Relaxed structures: Cu3Au(111) on YAlO3(100) (orthorhombic perovskite structure)

The metal film is strained to fit the substrate, and the learned potential PET-MAD placed it. DFT then relaxed the substrate's upper half and the film's two nearest planes, with the rest of the film rigid.

The interface (24 Al, 20 Au, 60 Cu, 72 O and 24 Y atoms), relaxed in r2SCAN+rVV10:
200
Lattice="0 5.1685 0 -22.0863 0 0 0 0 29.7007" pbc="T T F"
O -21.97 1.645 5.5
O -18.524 1.644 5.5
O -14.608 1.645 5.5
O -11.162 1.644 5.5
O -7.245 1.645 5.5
O -3.799 1.644 5.5
Y -16.566 2.442 6.146
Y -9.204 2.442 6.146
Y -1.841 2.442 6.146
O -20.247 4.74 6.191
O -12.885 4.74 6.191
O -5.522 4.74 6.191
O -16.566 0.217 6.425
O -9.203 0.217 6.425
O -1.841 0.217 6.425
Al -21.984 0.127 6.499
Al -18.509 0.127 6.499
Al -14.622 0.127 6.499
Al -11.147 0.127 6.499
Al -7.26 0.127 6.499
Al -3.785 0.127 6.499
Y -20.247 2.555 6.552
Y -12.885 2.555 6.552
Y -5.522 2.555 6.552
O -18.114 3.669 7.439
O -15.017 3.669 7.439
O -10.752 3.669 7.439
O -7.655 3.669 7.439
O -3.39 3.669 7.439
O -0.292 3.669 7.439
O -21.766 1.036 8.054
O -18.727 1.036 8.054
O -14.404 1.036 8.054
O -11.364 1.036 8.054
O -7.042 1.036 8.054
O -4.002 1.036 8.054
Y -16.565 5.053 8.748
Y -9.203 5.053 8.748
Y -1.841 5.053 8.748
O -20.246 3.032 8.93
O -12.884 3.032 8.93
O -5.522 3.032 8.93
Al -22.054 2.597 9.038
Al -18.438 2.597 9.038
Al -14.692 2.597 9.038
Al -11.076 2.597 9.038
Al -7.33 2.597 9.038
Al -3.714 2.597 9.038
O -16.565 2.171 9.087
O -9.203 2.171 9.087
O -1.841 2.171 9.087
Y -20.246 0.053 9.427
Y -12.884 0.053 9.427
Y -5.522 0.053 9.427
O -18.082 4.101 10.169
O -15.047 4.101 10.169
O -10.72 4.101 10.169
O -7.685 4.101 10.169
O -3.358 4.101 10.169
O -0.323 4.101 10.169
O -21.771 1.525 10.675
O -18.718 1.523 10.687
O -14.421 1.52 10.674
O -11.358 1.524 10.676
O -7.048 1.527 10.673
O -3.992 1.528 10.671
Y -16.574 2.624 11.38
Y -9.202 2.633 11.383
Y -1.837 2.636 11.377
O -20.246 4.738 11.668
O -12.888 4.742 11.665
O -5.516 4.75 11.67
Al -7.374 0.003 11.766
Al -3.66 0.007 11.773
Al -18.398 5.157 11.79
Al -14.746 5.162 11.783
Al -11.037 5.164 11.771
Al -0.01 5.167 11.777
O -16.573 0.429 11.913
O -9.204 0.434 11.882
O -1.838 0.443 11.883
Y -20.252 2.484 12.086
Y -12.897 2.487 12.062
Y -5.511 2.495 12.063
O -15.046 3.59 12.746
O -18.09 3.595 12.789
O -10.729 3.607 12.752
O -7.675 3.623 12.767
O -3.351 3.628 12.776
O -0.327 3.605 12.755
O -21.775 1.039 13.421
O -18.736 1.014 13.449
O -14.399 1.032 13.419
O -11.363 1.018 13.424
O -7.041 1.043 13.405
O -3.997 1.059 13.408
Y -16.595 5.117 14.233
Y -9.199 5.137 14.182
Y -1.828 5.144 14.193
Al -18.334 2.633 14.337
Al -10.96 2.649 14.28
Al -14.817 2.659 14.294
Al -7.439 2.661 14.3
Al -3.591 2.685 14.32
Al -0.093 2.678 14.313
O -12.874 2.882 14.334
O -5.513 2.902 14.324
O -20.265 2.882 14.352
O -9.201 2.143 14.472
O -16.561 2.123 14.557
O -1.848 2.142 14.561
Y -5.52 5.093 14.79
Y -20.264 5.087 14.9
Y -12.899 5.072 14.858
O -10.835 4.123 15.341
O -14.902 4.168 15.297
O -0.194 4.178 15.331
O -18.254 4.096 15.403
O -7.559 4.139 15.37
O -3.492 4.191 15.369
Cu -10.083 3.937 17.142
Cu -7.571 2.365 17.229
Cu -3.312 4.657 17.325
Cu -7.737 4.863 17.318
Cu -18.592 3.738 17.387
Au -5.499 0.927 17.514
Au -18.663 1.151 17.532
Cu -0.988 0.882 17.616
Au -9.809 1.342 17.574
Cu -20.927 2.193 17.576
Au -14.217 3.893 17.629
Cu -12.071 0.166 17.749
Cu -14.185 1.322 17.661
Cu -16.436 2.503 17.729
Cu -12.046 2.595 17.708
Au -1.033 3.444 17.658
Cu -5.502 3.504 17.776
Cu -16.44 5.101 17.765
Cu -3.285 2.105 17.859
Cu -20.882 4.909 17.858
Cu -8.789 3.453 19.113
Au -2.338 0.226 19.701
Au -19.95 3.338 19.741
Cu -6.665 4.85 19.718
Cu -11.137 1.576 19.849
Cu -0.054 1.748 19.806
Cu -17.776 2.209 19.834
Au -6.769 2.284 19.848
Cu -13.35 2.682 19.838
Cu -15.57 3.748 19.835
Au -11.044 4.141 19.806
Cu -17.784 4.8 19.804
Cu -13.337 0.026 19.87
Cu -8.875 0.7 19.886
Cu -19.916 0.763 19.896
Au -15.54 1.164 19.864
Cu -4.556 1.206 19.922
Cu -2.214 2.822 19.911
Cu -4.451 3.826 19.872
Cu -0.118 4.33 19.91
Au -21.384 0.386 22.001
Cu -10.341 0.386 22
Cu -16.967 0.903 22
Cu -5.924 0.903 22
Au -12.55 1.42 22.001
Cu -1.507 1.42 22
Cu -19.176 1.937 22
Cu -8.133 1.937 22
Cu -14.758 2.454 22
Au -3.715 2.454 22.001
Cu -21.384 2.971 22
Cu -10.341 2.971 22
Au -16.967 3.487 22.001
Cu -5.924 3.487 22
Cu -12.55 4.004 22
Cu -1.507 4.004 22
Cu -19.176 4.521 22
Au -8.133 4.521 22.001
Cu -14.758 5.038 22
Cu -3.715 5.038 22
Cu -11.814 0.214 24.146
Cu -0.771 0.214 24.146
Au -18.439 0.731 24.146
Cu -7.396 0.731 24.146
Cu -14.022 1.248 24.146
Cu -2.979 1.248 24.146
Cu -20.648 1.765 24.146
Au -9.605 1.765 24.146
Cu -16.231 2.281 24.146
Cu -5.188 2.281 24.146
Cu -11.814 2.798 24.146
Au -0.771 2.798 24.146
Cu -18.439 3.315 24.146
Cu -7.396 3.315 24.146
Au -14.022 3.832 24.146
Cu -2.979 3.832 24.146
Cu -20.648 4.349 24.146
Cu -9.605 4.349 24.146
Cu -16.231 4.866 24.146
Au -5.188 4.866 24.146

The strained film alone (20 Au and 60 Cu atoms), relaxed in r2SCAN+rVV10:
80
Lattice="0 5.1685 0 -22.0863 0 0 0 0 29.7007" pbc="T T F"
Au -5.559 0.894 17.46
Au -9.894 1.118 17.474
Cu -7.748 2.379 17.51
Cu -9.899 3.688 17.503
Au -14.241 3.772 17.549
Cu -1.028 0.868 17.632
Au -18.663 1.037 17.582
Cu -14.202 1.2 17.628
Au -1.08 3.445 17.582
Cu -3.372 4.693 17.621
Cu -12.093 5.094 17.552
Cu -20.936 2.189 17.655
Cu -16.45 2.439 17.683
Cu -12.055 2.479 17.669
Cu -5.556 3.499 17.671
Cu -18.606 3.63 17.653
Cu -20.905 4.817 17.729
Cu -7.776 4.822 17.7
Cu -16.449 4.983 17.684
Cu -3.336 2.148 17.801
Cu -13.354 0.071 19.794
Au -2.269 0.248 19.822
Cu -19.964 0.716 19.836
Cu -8.859 0.651 19.84
Au -15.564 1.145 19.835
Cu -11.098 1.604 19.818
Cu -0.07 1.756 19.815
Cu -17.777 2.215 19.827
Au -6.669 2.247 19.839
Cu -13.354 2.66 19.824
Cu -8.899 3.219 19.764
Au -19.973 3.297 19.83
Cu -15.564 3.732 19.818
Cu -4.429 3.769 19.828
Au -11.138 4.184 19.807
Cu -0.092 4.328 19.849
Cu -17.778 4.814 19.83
Cu -6.602 4.82 19.83
Cu -4.505 1.144 19.854
Cu -2.217 2.827 19.889
Au -21.384 0.386 22.001
Cu -10.341 0.386 22
Cu -16.967 0.903 22
Cu -5.924 0.903 22
Au -12.55 1.42 22.001
Cu -1.507 1.42 22
Cu -19.176 1.937 22
Cu -8.133 1.937 22
Cu -14.758 2.454 22
Au -3.715 2.454 22.001
Cu -21.384 2.971 22
Cu -10.341 2.971 22
Au -16.967 3.487 22.001
Cu -5.924 3.487 22
Cu -12.55 4.004 22
Cu -1.507 4.004 22
Cu -19.176 4.521 22
Au -8.133 4.521 22.001
Cu -14.758 5.038 22
Cu -3.715 5.038 22
Cu -11.814 0.214 24.146
Cu -0.771 0.214 24.146
Au -18.439 0.731 24.146
Cu -7.396 0.731 24.146
Cu -14.022 1.248 24.146
Cu -2.979 1.248 24.146
Cu -20.648 1.765 24.146
Au -9.605 1.765 24.146
Cu -16.231 2.281 24.146
Cu -5.188 2.281 24.146
Cu -11.814 2.798 24.146
Au -0.771 2.798 24.146
Cu -18.439 3.315 24.146
Cu -7.396 3.315 24.146
Au -14.022 3.832 24.146
Cu -2.979 3.832 24.146
Cu -20.648 4.349 24.146
Cu -9.605 4.349 24.146
Cu -16.231 4.866 24.146
Au -5.188 4.866 24.146

The substrate's slab alone (24 Al, 72 O and 24 Y atoms), relaxed in r2SCAN+rVV10:
120
Lattice="0 5.1685 0 -22.0863 0 0 0 0 29.7007" pbc="T T F"
O -21.97 1.645 5.5
O -18.524 1.644 5.5
O -14.608 1.645 5.5
O -11.162 1.644 5.5
O -7.245 1.645 5.5
O -3.799 1.644 5.5
Y -16.566 2.442 6.146
Y -9.204 2.442 6.146
Y -1.841 2.442 6.146
O -20.247 4.74 6.191
O -12.885 4.74 6.191
O -5.522 4.74 6.191
O -16.566 0.217 6.425
O -9.203 0.217 6.425
O -1.841 0.217 6.425
Al -21.984 0.127 6.499
Al -18.509 0.127 6.499
Al -14.622 0.127 6.499
Al -11.147 0.127 6.499
Al -7.26 0.127 6.499
Al -3.785 0.127 6.499
Y -20.247 2.555 6.552
Y -12.885 2.555 6.552
Y -5.522 2.555 6.552
O -18.114 3.669 7.439
O -15.017 3.669 7.439
O -10.752 3.669 7.439
O -7.655 3.669 7.439
O -3.39 3.669 7.439
O -0.292 3.669 7.439
O -21.766 1.036 8.054
O -18.727 1.036 8.054
O -14.404 1.036 8.054
O -11.364 1.036 8.054
O -7.042 1.036 8.054
O -4.002 1.036 8.054
Y -16.565 5.053 8.748
Y -9.203 5.053 8.748
Y -1.841 5.053 8.748
O -20.246 3.032 8.93
O -12.884 3.032 8.93
O -5.522 3.032 8.93
Al -22.054 2.597 9.038
Al -18.438 2.597 9.038
Al -14.692 2.597 9.038
Al -11.076 2.597 9.038
Al -7.33 2.597 9.038
Al -3.714 2.597 9.038
O -16.565 2.171 9.087
O -9.203 2.171 9.087
O -1.841 2.171 9.087
Y -20.246 0.053 9.427
Y -12.884 0.053 9.427
Y -5.522 0.053 9.427
O -18.082 4.101 10.169
O -15.047 4.101 10.169
O -10.72 4.101 10.169
O -7.685 4.101 10.169
O -3.358 4.101 10.169
O -0.323 4.101 10.169
O -21.768 1.522 10.659
O -18.724 1.522 10.659
O -14.406 1.522 10.659
O -11.362 1.522 10.659
O -7.044 1.522 10.659
O -4 1.522 10.659
Y -16.565 2.634 11.377
Y -9.203 2.634 11.377
Y -1.841 2.634 11.377
O -20.246 4.752 11.712
O -12.884 4.752 11.712
O -5.522 4.752 11.712
Al -18.375 0.01 11.772
Al -14.756 0.01 11.772
Al -11.012 0.01 11.772
Al -7.394 0.01 11.772
Al -3.65 0.01 11.772
Al -0.031 0.01 11.772
O -16.565 0.443 11.88
O -9.203 0.443 11.88
O -1.841 0.443 11.88
Y -20.246 2.468 12.069
Y -12.884 2.468 12.069
Y -5.522 2.468 12.069
O -18.085 3.617 12.753
O -15.045 3.617 12.753
O -10.723 3.617 12.753
O -7.683 3.617 12.753
O -3.361 3.617 12.753
O -0.321 3.617 12.753
O -21.793 1.079 13.378
O -18.7 1.079 13.378
O -14.431 1.079 13.378
O -11.337 1.079 13.378
O -7.068 1.079 13.378
O -3.975 1.079 13.378
Al -18.302 2.709 14.31
Al -14.828 2.709 14.31
Al -10.94 2.709 14.31
Al -7.466 2.709 14.31
Al -3.577 2.709 14.31
Al -0.104 2.709 14.31
Y -16.565 5.138 14.257
Y -9.203 5.138 14.257
Y -1.841 5.138 14.257
O -20.246 2.803 14.386
O -12.884 2.803 14.386
O -5.522 2.803 14.386
O -16.565 2.153 14.617
O -9.203 2.153 14.617
O -1.841 2.153 14.617
Y -20.246 5.025 14.677
Y -12.884 5.025 14.677
Y -5.522 5.025 14.677
O -18.286 4.224 15.312
O -14.844 4.224 15.312
O -10.924 4.224 15.312
O -7.482 4.224 15.312
O -3.562 4.224 15.312
O -0.12 4.224 15.312

The strained film alone (20 Au and 60 Cu atoms), relaxed in r2SCAN+rVV10:
80
Lattice="0 5.1685 0 -22.0863 0 0 0 0 29.7007" pbc="T T F"
Au -6.117 0.207 17.486
Au -19.369 1.241 17.486
Au -10.535 2.274 17.486
Au -1.7 3.308 17.486
Au -14.952 4.342 17.486
Cu -17.199 0.129 17.569
Cu -12.741 0.716 17.573
Cu -1.66 0.728 17.573
Cu -8.365 1.163 17.569
Cu -3.907 1.749 17.573
Cu -14.912 1.762 17.573
Cu -21.616 2.196 17.569
Cu -17.159 2.783 17.573
Cu -6.077 2.795 17.573
Cu -12.782 3.23 17.569
Cu -19.329 3.829 17.573
Cu -8.324 3.817 17.573
Cu -3.948 4.264 17.569
Cu -21.576 4.851 17.573
Cu -10.495 4.863 17.573
Cu -14.203 0.425 19.711
Au -3.158 0.426 19.722
Cu -20.826 0.945 19.703
Cu -9.79 0.955 19.713
Au -16.41 1.459 19.722
Cu -5.369 1.459 19.711
Cu -11.991 1.979 19.703
Cu -0.955 1.989 19.713
Cu -18.621 2.493 19.711
Au -7.575 2.493 19.722
Cu -14.207 3.022 19.713
Cu -3.157 3.012 19.703
Au -20.827 3.527 19.722
Cu -9.786 3.526 19.711
Cu -16.409 4.046 19.703
Cu -5.372 4.056 19.713
Au -11.992 4.56 19.722
Cu -0.952 4.56 19.711
Cu -18.624 5.09 19.713
Cu -7.574 5.08 19.703
Cu -15.64 0.154 21.883
Cu -4.597 0.154 21.883
Cu -11.223 0.671 21.883
Au -0.18 0.671 21.883
Cu -17.849 1.188 21.883
Cu -6.805 1.188 21.883
Au -13.431 1.705 21.883
Cu -2.388 1.705 21.883
Cu -20.057 2.222 21.883
Cu -9.014 2.222 21.883
Cu -15.64 2.739 21.883
Au -4.597 2.739 21.883
Cu -11.223 3.255 21.883
Cu -0.18 3.255 21.883
Au -17.849 3.772 21.883
Cu -6.805 3.772 21.883
Cu -13.431 4.289 21.883
Cu -2.388 4.289 21.883
Cu -20.057 4.806 21.883
Au -9.014 4.806 21.883
Cu -12.695 0.499 24.028
Cu -1.652 0.499 24.028
Au -19.321 1.016 24.028
Cu -8.278 1.016 24.028
Cu -14.904 1.533 24.028
Cu -3.861 1.533 24.028
Cu -21.53 2.049 24.028
Au -10.486 2.049 24.028
Cu -17.112 2.566 24.028
Cu -6.069 2.566 24.028
Cu -12.695 3.083 24.028
Au -1.652 3.083 24.028
Cu -19.321 3.6 24.028
Cu -8.278 3.6 24.028
Au -14.904 4.117 24.028
Cu -3.861 4.117 24.028
Cu -21.53 4.634 24.028
Cu -10.486 4.634 24.028
Cu -17.112 5.15 24.028
Au -6.069 5.151 24.028
